Relaxed point defects in PaBiK2O6 (Fm-3m)

Each is one defect in a periodic cell, named by the atoms that it adds and removes. Nearby atoms may have rearranged, and its site needn't be the most stable one. Unless it was free, the lattice is the bulk crystal's, which may come from another functional.

One O vacancy (Bi6K12O35Pa6), relaxed in r2SCAN:
59
Lattice="8.5214 4.2607 -4.2607 4.2607 -8.5214 -4.2607 -12.7821 12.7821 0" pbc="T T T"
O 8.544 -4.249 -6.436
K 6.412 -2.142 -6.392
O 4.271 -0.008 -6.436
K 2.151 2.131 -6.38
K 6.408 2.102 -6.407
O -0.016 4.278 -6.405
K -2.183 6.354 -6.354
O 0.182 8.514 -6.423
K -2.113 10.668 -6.362
O 8.593 0.02 -6.344
O 4.278 4.241 -6.337
K 2.176 6.284 -6.284
O 4.443 -6.432 -4.264
Bi 4.314 -4.273 -4.261
O 4.282 -2.177 -4.287
O 2.133 0.039 -4.276
Pa 4.302 -0.001 -4.293
O 6.485 0.087 -4.316
O -4.187 2.02 -4.263
O 4.284 2.176 -4.272
Bi -4.344 4.261 -4.261
O -2.232 4.256 -4.256
Pa -0.051 4.253 -4.253
O 2.122 4.256 -4.256
Bi 4.248 4.255 -4.255
O 6.407 4.258 -4.258
Pa 8.491 4.259 -4.259
O -0.016 6.405 -4.278
O -4.182 6.494 -4.252
O -6.389 8.537 -4.299
Bi 0.044 8.507 -4.271
Pa -4.219 8.553 -4.26
O -2.037 8.577 -4.347
O 0.071 10.605 -4.281
O -4.25 10.697 -4.253
O -4.079 14.945 -4.253
O 2.232 -4.361 -4.2
Pa 0.048 -4.273 -4.226
O 0.086 -2.097 -4.211
O -2.028 -0.06 -4.161
Pa -4.213 -0.035 -4.248
Bi 0.054 0 -4.249
O -0.019 2.107 -4.228
O 4.278 6.337 -4.241
O 2.133 8.493 -4.223
O -2.128 12.744 -4.233
Bi -4.217 12.793 -4.246
K 2.217 -2.228 -2.219
K -2.172 2.159 -2.159
K 2.176 2.228 -2.228
O -8.436 8.472 -2.164
O -8.442 12.773 -2.234
O 0.183 0.004 -2.09
O -0.019 4.228 -2.107
K -2.14 6.379 -2.14
O -4.239 8.548 -2.084
K -6.401 10.661 -2.118
O -4.187 4.263 -2.02
K -6.305 6.48 -2.032
